Relaxed structures: amorphous P0.7In0.3O2.2 on GaN

The learned potential PET-MAD made the insulator by melting and quenching. DFT then relaxed each cell, the stacks only partly.

A periodic stack with two interfaces, and hydrogen caps where the channel is cut (Ga120H18In11N120O88P25), relaxed in r2SCAN:
382
Lattice="9.5674 5.5237 0 -9.5674 5.5237 0 0 0 48.3069" pbc="T T T"
Ga -3.139 5.525 0.019
Ga 1.661 8.297 0.012
Ga 1.592 2.667 0.066
Ga -1.584 2.758 0.053
Ga -6.361 5.498 0.083
Ga 0.042 5.492 0.124
Ga 3.164 5.503 0.05
N -3.205 7.409 0.49
N -3.187 1.85 0.61
N -0.033 1.786 0.636
N 4.779 4.617 0.62
N 7.956 4.599 0.625
N 0.025 7.36 0.563
N 1.597 4.529 0.677
N -4.715 4.609 0.669
N -1.557 4.606 0.706
N -6.37 7.314 0.712
N 3.221 7.345 0.679
N 1.583 10.128 0.677
Ga -3.193 7.379 2.535
Ga -0.007 1.826 2.589
Ga -7.98 4.609 2.6
Ga -4.773 4.603 2.602
Ga -1.594 4.601 2.633
Ga 1.598 4.59 2.623
Ga 4.786 4.607 2.58
Ga 7.972 4.606 2.567
Ga -6.373 7.357 2.624
Ga 0.003 7.375 2.571
Ga 3.195 7.367 2.604
Ga 6.374 7.366 2.577
N 0 0 3.237
N -4.784 2.762 3.237
N -1.595 2.762 3.237
N 1.595 2.762 3.237
N 4.784 2.762 3.237
N -6.378 5.524 3.237
N -3.189 5.524 3.237
N 0 5.524 3.237
N 3.189 5.524 3.237
N 6.378 5.524 3.237
N -1.595 8.286 3.237
N 1.595 8.286 3.237
Ga 0 0 5.194
Ga -4.784 2.762 5.194
Ga -1.595 2.762 5.194
Ga 1.595 2.762 5.194
Ga 4.784 2.762 5.194
Ga -6.378 5.524 5.194
Ga -3.189 5.524 5.194
Ga 0 5.524 5.194
Ga 3.189 5.524 5.194
Ga 6.378 5.524 5.194
Ga -1.595 8.286 5.194
Ga 1.595 8.286 5.194
N -3.189 1.841 5.835
N 0 1.841 5.835
N 3.189 1.841 5.835
N -7.973 4.603 5.835
N -4.784 4.603 5.835
N -1.595 4.603 5.835
N 1.595 4.603 5.835
N 4.784 4.603 5.835
N 7.973 4.603 5.835
N -3.189 7.365 5.835
N 0 7.365 5.835
N 3.189 7.365 5.835
Ga -3.189 1.841 7.792
Ga 0 1.841 7.792
Ga 3.189 1.841 7.792
Ga -7.973 4.603 7.792
Ga -4.784 4.603 7.792
Ga -1.595 4.603 7.792
Ga 1.595 4.603 7.792
Ga 4.784 4.603 7.792
Ga 7.973 4.603 7.792
Ga -3.189 7.365 7.792
Ga 0 7.365 7.792
Ga 3.189 7.365 7.792
N 0 0 8.432
N -4.784 2.762 8.432
N -1.595 2.762 8.432
N 1.595 2.762 8.432
N 4.784 2.762 8.432
N -6.378 5.524 8.432
N -3.189 5.524 8.432
N 0 5.524 8.432
N 3.189 5.524 8.432
N 6.378 5.524 8.432
N -1.595 8.286 8.432
N 1.595 8.286 8.432
Ga 0 0 10.389
Ga -4.784 2.762 10.389
Ga -1.595 2.762 10.389
Ga 1.595 2.762 10.389
Ga 4.784 2.762 10.389
Ga -6.378 5.524 10.389
Ga -3.189 5.524 10.389
Ga 0 5.524 10.389
Ga 3.189 5.524 10.389
Ga 6.378 5.524 10.389
Ga -1.595 8.286 10.389
Ga 1.595 8.286 10.389
N -3.189 1.841 11.029
N 0 1.841 11.029
N 3.189 1.841 11.029
N -7.973 4.603 11.029
N -4.784 4.603 11.029
N -1.595 4.603 11.029
N 1.595 4.603 11.029
N 4.784 4.603 11.029
N 7.973 4.603 11.029
N -3.189 7.365 11.029
N 0 7.365 11.029
N 3.189 7.365 11.029
H -3.189 1.841 12.049
H 0 1.841 12.049
H 3.189 1.841 12.049
H -7.973 4.603 12.049
H -1.595 4.603 12.049
H 4.784 4.603 12.049
H -3.189 7.365 12.049
H 0 7.365 12.049
H 3.189 7.365 12.049
H -3.189 1.841 16.009
H 0 1.841 16.009
H 3.189 1.841 16.009
H -7.973 4.603 16.009
H -1.595 4.603 16.009
H 4.784 4.603 16.009
H -3.189 7.365 16.009
H 0 7.365 16.009
H 3.189 7.365 16.009
N -3.189 1.841 17.029
N 0 1.841 17.029
N 3.189 1.841 17.029
N -7.973 4.603 17.029
N -4.784 4.603 17.029
N -1.595 4.603 17.029
N 1.595 4.603 17.029
N 4.784 4.603 17.029
N 7.973 4.603 17.029
N -3.189 7.365 17.029
N 0 7.365 17.029
N 3.189 7.365 17.029
Ga 0 0 17.669
Ga -4.784 2.762 17.669
Ga -1.595 2.762 17.669
Ga 1.595 2.762 17.669
Ga 4.784 2.762 17.669
Ga -6.378 5.524 17.669
Ga -3.189 5.524 17.669
Ga 0 5.524 17.669
Ga 3.189 5.524 17.669
Ga 6.378 5.524 17.669
Ga -1.595 8.286 17.669
Ga 1.595 8.286 17.669
N 0 0 19.626
N -4.784 2.762 19.626
N -1.595 2.762 19.626
N 1.595 2.762 19.626
N 4.784 2.762 19.626
N -6.378 5.524 19.626
N -3.189 5.524 19.626
N 0 5.524 19.626
N 3.189 5.524 19.626
N 6.378 5.524 19.626
N -1.595 8.286 19.626
N 1.595 8.286 19.626
Ga -3.189 1.841 20.266
Ga 0 1.841 20.266
Ga 3.189 1.841 20.266
Ga -7.973 4.603 20.266
Ga -4.784 4.603 20.266
Ga -1.595 4.603 20.266
Ga 1.595 4.603 20.266
Ga 4.784 4.603 20.266
Ga 7.973 4.603 20.266
Ga -3.189 7.365 20.266
Ga 0 7.365 20.266
Ga 3.189 7.365 20.266
N -3.189 1.841 22.223
N 0 1.841 22.223
N 3.189 1.841 22.223
N -7.973 4.603 22.223
N -4.784 4.603 22.223
N -1.595 4.603 22.223
N 1.595 4.603 22.223
N 4.784 4.603 22.223
N 7.973 4.603 22.223
N -3.189 7.365 22.223
N 0 7.365 22.223
N 3.189 7.365 22.223
Ga 0 0 22.863
Ga -4.784 2.762 22.863
Ga -1.595 2.762 22.863
Ga 1.595 2.762 22.863
Ga 4.784 2.762 22.863
Ga -6.378 5.524 22.863
Ga -3.189 5.524 22.863
Ga 0 5.524 22.863
Ga 3.189 5.524 22.863
Ga 6.378 5.524 22.863
Ga -1.595 8.286 22.863
Ga 1.595 8.286 22.863
N 0 0 24.82
N -4.784 2.762 24.82
N -1.595 2.762 24.82
N 1.595 2.762 24.82
N 4.784 2.762 24.82
N -6.378 5.524 24.82
N -3.189 5.524 24.82
N 0 5.524 24.82
N 3.189 5.524 24.82
N 6.378 5.524 24.82
N -1.595 8.286 24.82
N 1.595 8.286 24.82
Ga -4.781 4.609 25.442
Ga 3.184 7.367 25.42
Ga 6.378 7.362 25.436
Ga 0.013 1.841 25.502
Ga 3.182 1.846 25.473
Ga -7.989 4.614 25.505
Ga -1.599 4.589 25.473
Ga 1.591 4.606 25.48
Ga 4.795 4.613 25.478
Ga -3.19 7.359 25.45
Ga -0.005 7.365 25.501
Ga -1.589 10.127 25.466
N 3.155 7.381 27.335
N 6.323 7.37 27.344
N 3.173 1.867 27.438
N -4.791 4.612 27.378
N -1.613 4.55 27.397
N 4.803 4.626 27.433
N -3.215 7.327 27.389
N -1.59 10.07 27.377
N 0.085 1.873 27.457
N -8.027 4.634 27.467
N 1.59 4.65 27.464
N -0.026 7.357 27.533
Ga -4.799 2.775 27.891
Ga 4.774 2.758 27.988
Ga -3.206 5.498 28.03
Ga 3.212 5.554 28.001
Ga -1.663 8.281 28.041
Ga 1.595 8.321 28.035
Ga -1.615 2.641 28.093
Ga 1.621 2.822 28.094
Ga -6.396 5.523 28.056
Ga -0.06 5.483 28.081
Ga 6.472 5.56 28.111
Ga 9.453 5.549 28.242
O -1.619 0.938 29.156
O -5.919 5.414 29.774
O 4.692 7.949 29.767
O -0.401 5.236 29.931
O -2.91 5.554 29.895
O 3.202 5.911 29.879
O 2.122 8.186 29.86
O -4.654 8.355 29.852
O -2.127 8.543 29.854
O 1.85 3.101 29.989
O -1.967 3.245 29.952
O 6.019 5.087 30.052
O 0.389 10.458 30.058
P 3.347 7.38 30.262
P 6.133 3.572 30.435
P -1.757 4.723 30.472
In 7.19 6.866 30.994
P 1.66 3.336 31.498
In -6.547 6.085 31.462
P 0.113 10.435 31.555
O 3.435 7.527 31.832
O -0.396 8.965 31.932
O 0.396 2.634 31.992
O -1.793 4.605 31.979
O 8.547 5.779 32.048
O -3.45 8.984 31.952
O 2.932 2.575 32.141
O 1.654 4.723 32.136
O -8.153 5.142 32.334
O 5.832 7.086 32.518
O -4.88 6.2 32.823
O -4.724 3.793 32.908
P 4.553 7.746 32.928
O -1.489 6.98 33.064
O 1.032 7.461 33.19
P -0.377 8.009 33.179
In 4.663 3.043 33.291
In -0.223 4.283 33.32
P -4.604 5.087 33.838
O 3.917 7.349 34.205
O 5.258 4.684 34.464
O -0.785 8.709 34.519
O -1.061 2.892 34.647
O -3.326 5.17 34.588
O -5.892 5.009 34.738
In 1.935 6.682 34.91
O -0.254 0.541 34.985
O 0.067 5.549 34.951
O -5.191 7.573 35.061
In -1.694 6.585 35.251
O 1.878 8.904 35.297
O 3.005 4.975 35.504
P -0.325 1.945 35.569
P 4.515 4.999 35.766
O 1.069 2.472 35.941
P -6.573 4.224 35.97
In 0.051 9.855 36.048
P -4.572 7.778 36.448
O 5.014 6.204 36.521
O -3.088 7.448 36.468
O -5.504 3.517 36.706
O -7.445 5.231 36.741
O 4.833 3.796 36.791
O -1.185 1.869 36.927
O -0.316 7.432 36.999
O 2.16 7.132 37.125
O -5.376 7.03 37.485
In 2.121 1.718 37.579
O 8.51 4.961 37.639
P 0.835 6.981 37.863
In 4.216 7.315 38.095
P -0.937 0.87 38.201
O 0.743 5.446 38.251
O 0.486 1.137 38.686
O 2.257 3.457 38.707
O -1.997 1.19 39.199
P 1.942 4.815 39.194
O 0.943 7.803 39.178
O 3.058 5.789 39.291
O -4.514 2.964 39.388
O -1.27 3.913 40.346
O -0.702 6.409 40.392
In -3.014 2.461 40.606
O 1.146 4.709 40.572
P 0.057 7.858 40.594
O -0.881 8.955 40.562
P -0.395 4.955 40.928
O 1.129 7.688 41.642
O 5.708 6.191 41.653
O -2.833 5.441 42.348
O -0.335 5.068 42.463
O -3.735 2.916 42.563
P 5.251 7.043 42.827
P -1.715 5.695 43.24
O 3.766 6.992 43.161
In 1.946 8.066 43.514
O -1.347 6.916 43.945
O 6.06 6.583 44.183
O -1.58 4.422 44.412
O 0.335 9.199 44.447
O -6.356 3.865 44.493
O 1.261 6.332 44.474
O -6.453 7.318 44.59
O 5.262 4.206 44.685
O 7.746 4.827 44.669
O 2.023 4.032 45.007
P 6.223 5.248 44.997
P 1.543 5.378 45.547
P -0.644 9.66 45.471
P 2.731 2.663 45.676
P -1.491 4.516 45.913
P -6.266 3.825 45.989
O 0.035 5.119 46.362
O -1.251 8.544 46.376
O -0.085 10.758 46.42
O -5.011 3.037 46.487
O -1.517 3.127 46.517
O -2.476 5.485 46.54
O 6.299 5.753 46.473
O 1.535 2.247 46.597
O -6.2 5.252 46.584
O 2.046 8.612 46.554
O 3.79 3.239 46.678
O 2.398 5.876 46.683
Ga -1.566 8.327 48.181
Ga -0.001 11.004 48.239
Ga -4.776 2.768 48.298
Ga 4.676 2.788 48.253
Ga 6.376 5.525 48.271

A periodic stack with two interfaces, and hydrogen caps where the channel is cut (Ga120H18In11N120O88P25), relaxed in r2SCAN:
382
Lattice="9.5674 5.5237 0 -9.5674 5.5237 0 0 0 47.1729" pbc="T T T"
Ga -4.752 2.743 0.057
Ga -6.345 5.535 0.099
Ga 0.011 5.532 0.071
Ga 1.584 8.274 0.057
Ga 0.045 11.019 0.12
Ga -3.183 5.507 0.216
N 3.209 1.859 0.614
N 1.609 4.58 0.616
N 4.802 4.649 0.619
N 3.2 7.319 0.555
N 6.402 7.33 0.585
N 0.007 1.828 0.653
N -7.918 4.584 0.661
N -4.786 4.565 0.749
N -1.569 4.589 0.669
N -3.193 7.326 0.708
N -0.033 7.382 0.671
N -1.509 10.119 0.731
Ga 0 1.842 2.598
Ga 3.196 1.852 2.567
Ga -7.967 4.6 2.615
Ga -1.587 4.598 2.617
Ga 1.605 4.598 2.579
Ga 4.79 4.611 2.555
Ga 3.193 7.35 2.565
Ga -3.193 7.375 2.618
Ga -0.017 7.374 2.598
Ga 6.386 7.35 2.555
Ga -1.594 10.125 2.62
Ga -4.788 4.597 2.655
N 0 0 3.237
N -4.784 2.762 3.237
N -1.595 2.762 3.237
N 1.595 2.762 3.237
N 4.784 2.762 3.237
N -6.378 5.524 3.237
N -3.189 5.524 3.237
N 0 5.524 3.237
N 3.189 5.524 3.237
N 6.378 5.524 3.237
N -1.595 8.286 3.237
N 1.595 8.286 3.237
Ga 0 0 5.194
Ga -4.784 2.762 5.194
Ga -1.595 2.762 5.194
Ga 1.595 2.762 5.194
Ga 4.784 2.762 5.194
Ga -6.378 5.524 5.194
Ga -3.189 5.524 5.194
Ga 0 5.524 5.194
Ga 3.189 5.524 5.194
Ga 6.378 5.524 5.194
Ga -1.595 8.286 5.194
Ga 1.595 8.286 5.194
N -3.189 1.841 5.834
N 0 1.841 5.834
N 3.189 1.841 5.834
N -7.973 4.603 5.834
N -4.784 4.603 5.834
N -1.595 4.603 5.834
N 1.595 4.603 5.834
N 4.784 4.603 5.834
N 7.973 4.603 5.834
N -3.189 7.365 5.834
N 0 7.365 5.834
N 3.189 7.365 5.834
Ga -3.189 1.841 7.792
Ga 0 1.841 7.792
Ga 3.189 1.841 7.792
Ga -7.973 4.603 7.792
Ga -4.784 4.603 7.792
Ga -1.595 4.603 7.792
Ga 1.595 4.603 7.792
Ga 4.784 4.603 7.792
Ga 7.973 4.603 7.792
Ga -3.189 7.365 7.792
Ga 0 7.365 7.792
Ga 3.189 7.365 7.792
N 0 0 8.432
N -4.784 2.762 8.432
N -1.595 2.762 8.432
N 1.595 2.762 8.432
N 4.784 2.762 8.432
N -6.378 5.524 8.432
N -3.189 5.524 8.432
N 0 5.524 8.432
N 3.189 5.524 8.432
N 6.378 5.524 8.432
N -1.595 8.286 8.432
N 1.595 8.286 8.432
Ga 0 0 10.389
Ga -4.784 2.762 10.389
Ga -1.595 2.762 10.389
Ga 1.595 2.762 10.389
Ga 4.784 2.762 10.389
Ga -6.378 5.524 10.389
Ga -3.189 5.524 10.389
Ga 0 5.524 10.389
Ga 3.189 5.524 10.389
Ga 6.378 5.524 10.389
Ga -1.595 8.286 10.389
Ga 1.595 8.286 10.389
N -3.189 1.841 11.029
N 0 1.841 11.029
N 3.189 1.841 11.029
N -7.973 4.603 11.029
N -4.784 4.603 11.029
N -1.595 4.603 11.029
N 1.595 4.603 11.029
N 4.784 4.603 11.029
N 7.973 4.603 11.029
N -3.189 7.365 11.029
N 0 7.365 11.029
N 3.189 7.365 11.029
H -3.189 1.841 12.049
H 0 1.841 12.049
H 3.189 1.841 12.049
H -7.973 4.603 12.049
H -1.595 4.603 12.049
H 4.784 4.603 12.049
H -3.189 7.365 12.049
H 0 7.365 12.049
H 3.189 7.365 12.049
H -3.189 1.841 16.009
H 0 1.841 16.009
H 3.189 1.841 16.009
H -7.973 4.603 16.009
H -1.595 4.603 16.009
H 4.784 4.603 16.009
H -3.189 7.365 16.009
H 0 7.365 16.009
H 3.189 7.365 16.009
N -3.189 1.841 17.029
N 0 1.841 17.029
N 3.189 1.841 17.029
N -7.973 4.603 17.029
N -4.784 4.603 17.029
N -1.595 4.603 17.029
N 1.595 4.603 17.029
N 4.784 4.603 17.029
N 7.973 4.603 17.029
N -3.189 7.365 17.029
N 0 7.365 17.029
N 3.189 7.365 17.029
Ga 0 0 17.669
Ga -4.784 2.762 17.669
Ga -1.595 2.762 17.669
Ga 1.595 2.762 17.669
Ga 4.784 2.762 17.669
Ga -6.378 5.524 17.669
Ga -3.189 5.524 17.669
Ga 0 5.524 17.669
Ga 3.189 5.524 17.669
Ga 6.378 5.524 17.669
Ga -1.595 8.286 17.669
Ga 1.595 8.286 17.669
N 0 0 19.626
N -4.784 2.762 19.626
N -1.595 2.762 19.626
N 1.595 2.762 19.626
N 4.784 2.762 19.626
N -6.378 5.524 19.626
N -3.189 5.524 19.626
N 0 5.524 19.626
N 3.189 5.524 19.626
N 6.378 5.524 19.626
N -1.595 8.286 19.626
N 1.595 8.286 19.626
Ga -3.189 1.841 20.266
Ga 0 1.841 20.266
Ga 3.189 1.841 20.266
Ga -7.973 4.603 20.266
Ga -4.784 4.603 20.266
Ga -1.595 4.603 20.266
Ga 1.595 4.603 20.266
Ga 4.784 4.603 20.266
Ga 7.973 4.603 20.266
Ga -3.189 7.365 20.266
Ga 0 7.365 20.266
Ga 3.189 7.365 20.266
N -3.189 1.841 22.223
N 0 1.841 22.223
N 3.189 1.841 22.223
N -7.973 4.603 22.223
N -4.784 4.603 22.223
N -1.595 4.603 22.223
N 1.595 4.603 22.223
N 4.784 4.603 22.223
N 7.973 4.603 22.223
N -3.189 7.365 22.223
N 0 7.365 22.223
N 3.189 7.365 22.223
Ga 0 0 22.863
Ga -4.784 2.762 22.863
Ga -1.595 2.762 22.863
Ga 1.595 2.762 22.863
Ga 4.784 2.762 22.863
Ga -6.378 5.524 22.863
Ga -3.189 5.524 22.863
Ga 0 5.524 22.863
Ga 3.189 5.524 22.863
Ga 6.378 5.524 22.863
Ga -1.595 8.286 22.863
Ga 1.595 8.286 22.863
N 0 0 24.82
N -4.784 2.762 24.82
N -1.595 2.762 24.82
N 1.595 2.762 24.82
N 4.784 2.762 24.82
N -6.378 5.524 24.82
N -3.189 5.524 24.82
N 0 5.524 24.82
N 3.189 5.524 24.82
N 6.378 5.524 24.82
N -1.595 8.286 24.82
N 1.595 8.286 24.82
Ga 3.17 1.838 25.43
Ga -0.002 1.852 25.441
Ga -1.588 4.599 25.436
Ga 4.785 4.623 25.444
Ga 3.192 7.361 25.426
Ga 1.591 10.125 25.438
Ga -3.18 1.845 25.472
Ga -4.79 4.61 25.48
Ga 1.602 4.613 25.47
Ga 7.956 4.597 25.504
Ga -3.176 7.376 25.465
Ga -0.022 7.362 25.485
N 3.198 7.385 27.333
N 3.116 1.841 27.363
N -3.174 1.889 27.421
N -0.008 1.884 27.364
N -1.593 4.618 27.355
N 1.618 4.65 27.421
N 4.782 4.654 27.372
N -3.2 7.414 27.412
N -0.067 7.37 27.442
N 1.556 10.115 27.378
N 7.924 4.635 27.488
N -4.819 4.658 27.501
Ga -0.027 0.037 27.95
Ga 4.717 2.801 27.855
Ga 1.589 8.255 27.921
Ga -4.802 2.783 28.015
Ga -1.584 2.799 28.034
Ga 1.573 2.805 28.038
Ga -0.015 5.538 28.037
Ga -3.161 5.565 27.959
Ga -6.471 5.554 28.053
Ga 3.206 5.573 28.056
Ga 6.338 5.57 28.12
Ga -1.63 8.359 28.293
O 4.09 2.934 29.645
O -2.546 5.798 29.694
O 1.866 8.045 29.742
O 0.093 0.35 29.757
O 4.717 8.072 29.835
O -3.016 8.789 29.819
O 1.25 3.027 29.884
O -1.274 3.082 29.877
O 0.093 5.227 29.891
O -6.94 5.736 29.868
O 3.527 5.811 29.871
O 6.022 5.935 29.925
O -0.543 8.639 29.893
P 0.002 3.774 30.373
P 4.724 6.635 30.413
P -4.264 8.396 30.529
P -8.257 5.722 30.654
P 0.733 8.427 30.681
P -2.986 5.869 31.146
O -4.187 6.942 31.094
O 1.174 9.82 31.347
O -3.617 4.579 31.594
O 1.228 1.15 31.807
O 4.949 3.733 31.811
O 4.674 6.738 31.921
O 0.623 7.554 31.892
O -0.017 3.845 31.954
O -1.942 6.395 32.074
O -1.818 2.239 32.759
O -2.31 9.348 32.756
O -5.841 6.235 32.871
P -0.688 3.102 33.246
P 5.822 3.709 33.154
In -0.941 7.837 33.245
In -3.456 3.65 33.424
O -3.907 7.779 33.719
In -7.737 6.553 33.775
O 0.463 2.53 34.044
In 4.244 6.504 33.959
P -4.933 6.566 34.033
O -1.396 4.188 34.124
O 5.23 4.686 34.101
O 0.041 6.404 34.31
O -4.001 5.486 34.46
O 2.446 5.883 34.621
O 5.035 8.13 34.682
O -0.412 9.285 34.666
O -7.793 4.935 34.97
O -5.922 7.193 35.045
P 1.232 6.534 35.26
O 1.628 8.062 35.503
P 0.791 9.456 35.573
O -2.014 7.001 36.028
In -1.161 5.059 36.107
O 0.773 5.891 36.547
O 3.51 3.877 36.618
O -0.176 3.34 36.781
O -2.991 4.476 37.005
O -5.464 5.318 37.017
O 0.496 9.748 37.017
In -5.745 7.365 37.136
O -2.262 9.267 37.114
P -2.363 7.769 37.3
O 3.567 6.354 37.35
O 1.747 1.839 37.516
P -4.362 4.458 37.616
P 3.527 4.907 37.7
P 0.362 2.384 37.8
O -3.741 7.422 37.842
O -4.857 3.058 37.865
O -0.647 1.32 38.125
O -1.212 7.248 38.329
In 8.452 4.914 38.352
O 4.731 4.468 38.606
O 2.226 4.793 38.613
O -4.16 5.127 39.087
In 3.321 7.685 39.094
O 0.449 3.208 39.222
O 1.225 7.459 39.207
O 6.766 5.671 39.447
P -0.241 7.676 39.575
P 1.724 3.901 39.805
O -0.54 9.143 39.846
P 5.413 5.203 39.89
O 2.797 2.895 40.089
O 4.426 6.309 40.257
P -4.931 5.006 40.426
O -5.757 3.758 40.498
O -0.732 6.763 40.682
O -5.633 6.263 40.847
O 5.494 4.073 40.906
O 1.354 4.79 40.932
O -3.586 4.971 41.327
In 4.142 2.719 41.687
In -0.094 5.489 42.223
P -3.399 5.651 42.723
O -3.711 7.166 42.747
O 2.95 3.382 43.234
O -2.012 5.382 43.159
O 0.16 3.746 43.281
O 0.521 7.113 43.294
O 8.146 4.769 43.449
O -4.549 4.862 43.472
O 5.145 4.302 43.656
O -0.501 1.498 43.799
In -2.692 8.766 44.04
P 3.847 3.882 44.394
P -0.064 2.89 44.484
P 8.494 5.75 44.551
P 0.329 7.192 44.795
P -4.717 4.708 45.05
O -1.08 7.81 45.137
O 3.266 5.059 45.207
O 1.196 2.644 45.315
O 4.125 2.69 45.332
O -4.586 3.228 45.384
O -1.228 3.296 45.389
O -6.081 5.269 45.41
O 0.32 5.783 45.416
O 7.309 6.198 45.412
O 1.43 8.073 45.389
O 0.059 10.762 45.446
O -3.551 5.568 45.548
O -3.053 9.158 46.025
Ga 6.508 5.4 47.034
Ga 3.207 5.453 47.087
Ga -4.667 8.349 47.063
Ga -1.665 8.317 47.138
Ga -1.578 2.748 47.161
Ga 1.595 2.734 47.158
